Relaxed structures: Ti2SnP

Superlattices of Ti2SnP and Ti2SnC were built with (0001) interfaces. Each has n planes of P and then n of C, and n was varied. Indices refer to the conventional cell of the ordered crystal (P63/mmc). Each stands free: its atoms and lattice relaxed, so the two kinds of layer share one in-plane lattice. The two pure crystals are given unstrained, in the same structure.

Ti4Sn2CP (P-3m1), 1 + 1 superlattice, relaxed in PBEsol (VASP):
{"group": "P-3m1", "cell": {"a": 3.245, "c": 13.98}, "sites": [["C", "1a", 0, 0, 0], ["P", "1b", 0, 0, 0.5], ["Sn", "2d", "1/3", "2/3", 0.7606], ["Ti", "2d", "1/3", "2/3", 0.0766], ["Ti", "2d", "1/3", "2/3", 0.3977]]}

Ti4Sn2CP (P-6m2), 2 + 2 superlattice, relaxed in PBEsol (VASP):
{"group": "P-6m2", "cell": {"a": 3.244, "c": 27.963}, "sites": [["C", "2g", 0, 0, 0.1197], ["P", "2g", 0, 0, 0.3698], ["Sn", "1e", "2/3", "1/3", 0], ["Sn", "1f", "2/3", "1/3", 0.5], ["Sn", "2h", "1/3", "2/3", 0.2394], ["Ti", "2h", "1/3", "2/3", 0.0814], ["Ti", "2h", "1/3", "2/3", 0.4211], ["Ti", "2i", "2/3", "1/3", 0.1582], ["Ti", "2i", "2/3", "1/3", 0.3186]]}

Ti2SnC (P63/mmc), relaxed in r2SCAN (VASP):
{"group": "P6_3/mmc", "cell": {"a": 3.168, "c": 13.737}, "sites": [["C", "2a", 0, 0, 0], ["Sn", "2c", "1/3", "2/3", 0.25], ["Ti", "4f", "1/3", "2/3", 0.581]]}
